Relaxed surfaces of RhCoScGa (F-43m)

Miller indices refer to the conventional cell with roughly a = 6.1 Å. A slab's termination, or an adsorbate's site, needn't be the most stable one. Unless it was free, the lattice is the bulk crystal's, which may come from another functional.

A (110) slab (12 Co, 12 Ga, 12 Rh and 12 Sc atoms), relaxed in r2SCAN:
48
Lattice="7.4441 0 0 2.4367 7.0339 0 0 0 25.6928" pbc="T T F"
Sc 4.919 3.516 7.312
Sc 9.86 7.033 7.312
Ga 2.434 1.747 7.414
Ga 7.374 5.264 7.414
Rh 4.842 0.807 7.511
Rh 2.339 4.324 7.511
Co 7.524 2.728 7.557
Co 5.02 6.245 7.557
Co 3.745 2.655 9.549
Co 8.686 6.172 9.549
Rh 1.211 0.848 9.552
Ga 6.183 1.748 9.552
Rh 6.152 4.365 9.552
Ga 3.679 5.265 9.552
Sc 3.741 0.001 9.662
Sc 1.238 3.518 9.662
Sc 0.014 0.007 11.751
Rh 4.979 0.89 11.778
Ga 2.478 1.759 11.755
Co 7.434 2.637 11.779
Sc 4.955 3.524 11.751
Rh 2.475 4.407 11.778
Ga 7.418 5.276 11.755
Co 4.93 6.154 11.779
Sc 3.736 0.007 13.942
Rh 1.257 0.89 13.915
Ga 6.2 1.759 13.938
Co 3.712 2.637 13.914
Sc 1.233 3.524 13.942
Rh 6.197 4.407 13.915
Ga 3.696 5.276 13.938
Co 8.652 6.154 13.914
Sc 0.019 0.001 16.031
Sc 4.96 3.518 16.031
Rh 4.933 0.848 16.141
Ga 2.461 1.748 16.141
Co 7.467 2.655 16.144
Rh 2.43 4.365 16.141
Ga 7.401 5.265 16.141
Co 4.964 6.172 16.144
Co 3.802 2.728 18.136
Co 8.742 6.245 18.136
Rh 1.12 0.807 18.182
Rh 6.061 4.324 18.182
Ga 6.156 1.747 18.279
Ga 3.652 5.264 18.279
Sc 8.641 3.516 18.381
Sc 6.138 7.033 18.381

A (111) slab (12 Co, 12 Ga, 12 Rh and 12 Sc atoms), relaxed in r2SCAN with the first 16 atoms held:
48
Lattice="7.4441 0 0 0 8.6342 0 0 0 24.5717" pbc="T T F"
Co 7.394 0 10.967
Co 3.672 2.159 10.967
Co 7.394 4.317 10.967
Co 3.672 6.476 10.967
Ga 4.907 0 11.846
Ga 1.185 2.159 11.846
Ga 4.907 4.317 11.846
Ga 1.185 6.476 11.846
Rh 2.42 0 12.725
Rh 6.142 2.159 12.725
Rh 2.42 4.317 12.725
Rh 6.142 6.476 12.725
Sc 7.377 0 13.605
Sc 3.655 2.159 13.605
Sc 7.377 4.317 13.605
Sc 3.655 6.476 13.605
Co 6.194 2.189 7.665
Co 2.472 4.286 7.665
Co 6.194 6.507 7.665
Co 2.472 8.603 7.665
Ga 7.423 0.023 8.334
Ga 3.701 2.136 8.334
Ga 7.423 4.34 8.334
Ga 3.701 6.453 8.334
Rh 1.21 2.177 9.063
Rh 4.932 4.298 9.063
Rh 1.21 6.495 9.063
Rh 4.932 8.615 9.063
Sc 2.441 0.008 10.138
Sc 6.163 2.151 10.138
Sc 2.441 4.325 10.138
Sc 6.163 6.468 10.138
Co 1.165 2.164 14.571
Co 4.887 4.311 14.571
Co 1.165 6.481 14.571
Co 4.887 8.629 14.571
Ga 6.118 2.161 15.399
Ga 2.396 4.315 15.399
Ga 6.118 6.478 15.399
Ga 2.396 8.632 15.399
Rh 7.353 0.004 16.175
Rh 3.631 2.154 16.175
Rh 7.353 4.321 16.175
Rh 3.631 6.471 16.175
Sc 1.14 2.172 17.133
Sc 4.862 4.304 17.133
Sc 1.14 6.489 17.133
Sc 4.862 8.621 17.133

A (210) slab (16 Co, 16 Ga, 16 Rh and 16 Sc atoms, net moment 0.4 μB), relaxed in r2SCAN:
64
Lattice="6.1053 0 0 0 13.5787 0 0 0 25.8067" pbc="T T F"
Sc 6.1 1.269 7.48
Ga 3.052 1.251 7.608
Rh 4.495 12.92 8.221
Rh 1.418 6.283 8.302
Co 4.696 6.397 8.284
Co 1.641 12.95 8.271
Sc 2.992 4.223 8.647
Sc 6.101 10.782 8.659
Ga 6.079 4.209 8.847
Ga 3.049 10.876 8.769
Rh 1.495 2.125 9.415
Co 4.581 2.146 9.4
Co 1.718 8.75 9.386
Rh 4.456 8.772 9.393
Ga 0.002 13.573 10.127
Sc 3.067 0.019 10.236
Ga 3.059 6.745 10.232
Sc 0.019 6.804 10.301
Co 1.558 4.725 10.843
Rh 4.523 4.72 10.849
Rh 1.499 11.5 10.78
Co 4.626 11.491 10.772
Ga 6.098 9.456 11.422
Ga 3.041 2.695 11.514
Sc 6.089 2.706 11.529
Sc 3.07 9.482 11.493
Co 1.508 0.661 12.223
Rh 4.594 0.658 12.224
Rh 1.552 7.448 12.294
Co 4.565 7.432 12.285
Ga 6.095 5.381 12.933
Sc 0.003 12.166 12.852
Ga 3.042 12.169 12.874
Sc 3.056 5.383 12.955
Co 1.513 10.117 13.521
Rh 4.605 10.101 13.513
Rh 1.541 3.313 13.582
Co 4.561 3.31 13.583
Sc 3.036 1.265 14.278
Ga 6.093 1.275 14.293
Sc 0.017 8.067 14.314
Ga 3.046 8.094 14.385
Rh 4.552 6.049 15.026
Co 1.573 6.059 15.035
Rh 1.47 12.829 14.958
Co 4.611 12.825 14.964
Sc 3.072 10.745 15.506
Sc 0.014 3.952 15.571
Ga 0.006 10.805 15.575
Ga 3.055 3.977 15.68
Co 1.529 1.825 16.407
Rh 4.548 1.846 16.392
Rh 1.404 8.777 16.414
Co 4.771 8.8 16.421
Ga 6.102 6.674 17.038
Ga 3.026 13.34 16.96
Sc 3.048 6.767 17.148
Sc 6.045 13.327 17.159
Co 4.693 4.6 17.536
Co 1.643 11.152 17.522
Rh 4.471 11.267 17.504
Rh 1.442 4.629 17.586
Ga 0 2.72 18.199
Sc 3.048 2.702 18.327

A (100) slab (8 Co, 8 Ga, 8 Rh and 8 Sc atoms, net moment 0.4 μB), relaxed in r2SCAN:
32
Lattice="6.1053 0 0 0 6.1053 0 0 0 27.0288" pbc="T T F"
Rh 4.579 4.579 7.672
Co 1.526 4.579 7.754
Sc 3.064 0.1 8.838
Sc 6.094 2.952 8.838
Ga 3.026 3.101 9.01
Ga 0.026 6.057 9.01
Co 1.526 1.526 10.449
Rh 4.579 1.526 10.448
Rh 1.526 4.579 10.487
Co 4.579 4.579 10.452
Ga 0 3.056 11.962
Sc 3.049 3.053 12.008
Sc 0.004 6.105 12.008
Ga 3.052 6.102 11.962
Rh 1.526 1.526 13.514
Co 4.579 1.526 13.51
Co 1.526 4.579 13.51
Rh 4.579 4.579 13.506
Ga 6.1 0.001 15.045
Ga 3.058 3.052 15.045
Sc 6.095 3.055 15.004
Sc 3.063 6.103 15.004
Co 1.526 1.526 16.566
Rh 4.579 1.526 16.555
Rh 1.526 4.579 16.567
Co 4.579 4.579 16.596
Ga 3.061 0.065 18.006
Ga 6.097 2.988 18.006
Sc 2.989 3.14 18.152
Sc 0.064 6.018 18.152
Rh 1.526 1.526 19.41
Co 4.579 1.526 19.415
